Relaxed structures: Fm-3m HfC(100) on I4/mmm Nd2O2Te(103)

10 cells of HfC(100) on 3 of Nd2O2Te(103), with [010] along [3-1-1]; the film is strained by +2.9% and −2.8% in the plane and +0.2% along its normal. The learned potential PET-MAD placed the film on the substrate, for up to three pairs of terminations. DFT then relaxed up to 6 Å on each side of the interface, with the rest of the substrate held and the rest of the film rigid, and the same atoms of each slab alone.

The interface (50 C, 50 Hf, 42 Nd, 42 O and 21 Te atoms), relaxed in r2SCAN+rVV10:
205
Lattice="2.0228 8.8423 0 -12.1368 0 0 0 0 44.8" pbc="T T F"
O -10.112 3.983 6.953
O -6.066 3.983 6.953
O -2.021 3.983 6.953
Te -10.12 7.786 7.65
Te -6.074 7.786 7.65
Te -2.028 7.786 7.65
Nd -10.116 1.726 7.667
Nd -6.07 1.726 7.667
Nd -2.024 1.726 7.667
Nd -8.095 4.866 7.674
Nd -4.05 4.866 7.674
Nd -0.004 4.866 7.674
O -8.091 2.642 8.429
O -4.046 2.642 8.429
O 0 2.642 8.429
O -10.113 1.303 9.941
O -6.067 1.303 9.941
O -2.022 1.303 9.941
Te -10.113 5.015 10.636
Te -6.068 5.015 10.636
Te -2.022 5.015 10.636
Nd -8.093 7.848 10.569
Nd -4.047 7.848 10.569
Nd -0.002 7.848 10.569
Nd -8.091 2.17 10.79
Nd -4.046 2.17 10.79
Nd 0 2.17 10.79
O -10.114 8.751 11.425
O -6.068 8.751 11.425
O -2.023 8.751 11.425
O -8.091 7.379 12.944
O -4.046 7.379 12.944
O 0 7.379 12.944
Nd -8.091 5.143 13.616
Nd -4.046 5.143 13.616
Nd 0 5.143 13.616
Te -10.114 2.264 13.68
Te -6.068 2.264 13.68
Te -2.023 2.264 13.68
Nd -10.114 8.226 13.744
Nd -6.068 8.226 13.744
Nd -2.023 8.226 13.744
O -10.114 5.99 14.415
O -6.068 5.99 14.415
O -2.023 5.99 14.415
O -8.091 4.602 15.887
O -4.046 4.602 15.887
O 0 4.602 15.887
Nd -8.091 2.367 16.558
Nd -4.046 2.367 16.558
Nd 0 2.367 16.558
Te -8.091 8.329 16.622
Te -4.046 8.329 16.622
Te 0 8.329 16.622
Nd -10.114 5.45 16.686
Nd -6.068 5.45 16.686
Nd -2.023 5.45 16.686
O -10.114 3.214 17.358
O -6.068 3.214 17.358
O -2.023 3.214 17.358
O -8.091 1.826 18.829
O -4.046 1.826 18.829
O 0 1.826 18.829
Nd -10.114 8.432 19.501
Nd -6.068 8.432 19.501
Nd -2.023 8.432 19.501
Nd -10.114 2.673 19.629
Nd -6.068 2.673 19.629
Nd -2.023 2.673 19.629
Te -8.091 5.553 19.565
Te -4.046 5.553 19.565
Te 0 5.553 19.565
O -10.114 0.438 20.3
O -6.068 0.438 20.3
O -2.023 0.438 20.3
O -10.089 7.903 21.782
O -6.072 7.871 21.772
O -2.033 7.883 21.752
Nd -2.007 5.658 22.422
Nd -6.063 5.645 22.495
Nd -10.075 5.693 22.511
Te -8.054 2.81 22.619
Te -4.01 2.756 22.586
Te 0.08 2.843 22.557
Nd -4.051 8.724 22.591
Nd -8.069 8.774 22.607
Nd -0.005 8.758 22.564
O -4.055 6.464 23.247
O 0.018 6.529 23.205
O -8.049 6.523 23.306
O -2.001 5.128 24.689
O -5.984 5.073 24.897
O -10.098 5.282 24.89
Te -0.11 0.121 25.404
Nd -1.844 2.876 25.386
Te -2.191 8.717 25.395
Te -8.194 0.027 25.481
Nd -3.927 5.941 25.515
Nd -0.052 6.249 25.512
Nd -5.987 2.877 25.624
Nd -10.165 3.146 25.625
Nd -7.974 6.035 25.605
O -3.831 3.408 26.284
O -8.082 3.752 26.303
O -0.146 4.084 26.332
Hf -3.536 2.84 28.423
C -5.848 3.227 28.436
Hf -8.141 3.683 28.445
Hf -0.597 4.528 28.431
C -7.63 5.947 28.433
C -0.105 6.769 28.397
Hf -1.649 0.162 28.541
C -1.215 2.344 28.482
C -10.415 4.101 28.495
C -2.978 5.094 28.482
C -4.757 7.637 28.539
C -3.992 0.643 28.59
Hf -6.315 1.002 28.617
C -8.691 1.497 28.58
Hf -9.938 6.362 28.646
Hf -2.454 7.256 28.572
Hf -7.114 8.138 28.569
C -9.414 8.542 28.619
Hf -10.96 1.874 28.678
Hf -5.309 5.482 28.664
C -1.667 0.151 30.804
Hf -3.965 0.608 30.844
C -6.322 1.042 30.809
C -10.974 1.927 30.834
Hf -1.189 2.38 30.822
C -3.483 2.829 30.821
Hf -5.815 3.244 30.844
C -8.121 3.702 30.846
Hf -10.453 4.129 30.844
C -0.648 4.572 30.804
Hf -2.945 5.007 30.823
C -5.312 5.455 30.81
C -9.95 6.333 30.813
Hf -0.158 6.775 30.84
C -2.442 7.229 30.815
C -7.104 8.109 30.834
Hf -8.624 1.49 30.859
Hf -7.63 5.891 30.86
Hf -4.799 7.673 30.867
Hf -9.453 8.552 30.877
Hf -1.659 0.154 33.149
C -3.984 0.597 33.149
Hf -6.311 1.039 33.149
C -8.637 1.482 33.149
Hf -10.964 1.923 33.149
C -1.152 2.366 33.149
Hf -3.48 2.807 33.149
C -5.805 3.25 33.149
Hf -8.132 3.691 33.149
C -10.457 4.134 33.149
Hf -0.648 4.576 33.149
C -2.973 5.019 33.149
Hf -5.3 5.46 33.149
C -7.625 5.903 33.149
Hf -9.953 6.344 33.149
C -0.141 6.787 33.149
Hf -2.468 7.228 33.149
C -4.793 7.671 33.149
Hf -7.121 8.113 33.149
C -9.446 8.556 33.149
Hf -3.984 0.596 35.426
Hf -8.636 1.481 35.426
Hf -1.152 2.365 35.426
Hf -5.804 3.249 35.426
Hf -10.457 4.133 35.426
Hf -2.973 5.018 35.426
Hf -7.625 5.902 35.426
Hf -0.141 6.786 35.426
Hf -4.793 7.67 35.426
Hf -9.446 8.554 35.426
C -1.66 0.154 35.48
C -6.313 1.038 35.48
C -10.965 1.923 35.48
C -3.481 2.807 35.48
C -8.133 3.691 35.48
C -0.649 4.575 35.48
C -5.301 5.46 35.48
C -9.954 6.344 35.48
C -2.469 7.228 35.48
C -7.122 8.112 35.48
Hf -1.659 0.154 37.684
Hf -6.312 1.038 37.684
Hf -10.964 1.923 37.684
Hf -3.48 2.807 37.684
Hf -8.132 3.691 37.684
Hf -0.648 4.575 37.684
Hf -5.3 5.46 37.684
Hf -9.953 6.344 37.684
Hf -2.469 7.228 37.684
Hf -7.121 8.112 37.684
C -3.986 0.597 37.762
C -8.639 1.481 37.762
C -1.154 2.365 37.762
C -5.807 3.249 37.762
C -10.459 4.133 37.762
C -2.975 5.018 37.762
C -7.627 5.902 37.762
C -0.143 6.786 37.762
C -4.795 7.67 37.762
C -9.448 8.555 37.762

The strained slab of Fm-3m HfC(100) alone (50 C and 50 Hf atoms), relaxed in r2SCAN+rVV10:
100
Lattice="2.0228 8.8423 0 -12.1368 0 0 0 0 22.4" pbc="T T F"
C -3.955 0.626 6.572
C -8.607 1.51 6.572
C -1.123 2.394 6.572
C -5.775 3.279 6.572
C -10.428 4.163 6.572
C -2.943 5.047 6.572
C -7.596 5.931 6.572
C -0.111 6.816 6.572
C -4.764 7.7 6.572
C -9.416 8.584 6.572
Hf -1.627 0.183 6.65
Hf -6.28 1.068 6.65
Hf -10.932 1.952 6.65
Hf -3.448 2.836 6.65
Hf -8.101 3.72 6.65
Hf -0.616 4.605 6.65
Hf -5.269 5.489 6.65
Hf -9.921 6.373 6.65
Hf -2.437 7.257 6.65
Hf -7.089 8.142 6.65
C -1.628 0.183 8.868
Hf -3.954 0.626 8.906
C -6.28 1.068 8.868
Hf -8.606 1.51 8.906
C -10.933 1.952 8.868
Hf -1.122 2.394 8.906
C -3.448 2.836 8.868
Hf -5.774 3.278 8.906
C -8.101 3.72 8.868
Hf -10.427 4.163 8.906
C -0.616 4.605 8.868
Hf -2.943 5.047 8.906
C -5.269 5.489 8.868
Hf -7.595 5.931 8.906
C -9.921 6.373 8.868
Hf -0.111 6.815 8.906
C -2.437 7.257 8.868
Hf -4.763 7.7 8.906
C -7.089 8.142 8.868
Hf -9.415 8.584 8.906
Hf -1.628 0.183 11.201
C -3.953 0.626 11.2
Hf -6.28 1.068 11.201
C -8.606 1.511 11.2
Hf -10.933 1.952 11.201
C -1.121 2.395 11.2
Hf -3.449 2.836 11.201
C -5.774 3.279 11.2
Hf -8.101 3.72 11.201
C -10.426 4.163 11.2
Hf -0.617 4.604 11.201
C -2.942 5.048 11.2
Hf -5.269 5.489 11.201
C -7.594 5.932 11.2
Hf -9.921 6.373 11.201
C -0.11 6.816 11.2
Hf -2.437 7.257 11.201
C -4.762 7.7 11.2
Hf -7.09 8.141 11.201
C -9.415 8.584 11.2
C -1.629 0.183 13.532
Hf -3.953 0.625 13.478
C -6.282 1.067 13.532
Hf -8.605 1.51 13.478
C -10.934 1.952 13.532
Hf -1.121 2.394 13.478
C -3.45 2.836 13.532
Hf -5.774 3.278 13.478
C -8.102 3.72 13.532
Hf -10.426 4.162 13.478
C -0.618 4.604 13.532
Hf -2.942 5.046 13.478
C -5.27 5.488 13.532
Hf -7.594 5.931 13.478
C -9.923 6.373 13.532
Hf -0.11 6.815 13.478
C -2.438 7.257 13.532
Hf -4.762 7.699 13.478
C -7.091 8.141 13.532
Hf -9.415 8.583 13.478
Hf -1.628 0.183 15.736
Hf -6.281 1.067 15.736
Hf -10.933 1.952 15.736
Hf -3.449 2.836 15.736
Hf -8.101 3.72 15.736
Hf -0.617 4.604 15.736
Hf -5.269 5.489 15.736
Hf -9.922 6.373 15.736
Hf -2.438 7.257 15.736
Hf -7.09 8.141 15.736
C -3.955 0.625 15.814
C -8.608 1.51 15.814
C -1.123 2.394 15.814
C -5.776 3.278 15.814
C -10.428 4.162 15.814
C -2.944 5.047 15.814
C -7.596 5.931 15.814
C -0.112 6.815 15.814
C -4.764 7.699 15.814
C -9.417 8.584 15.814
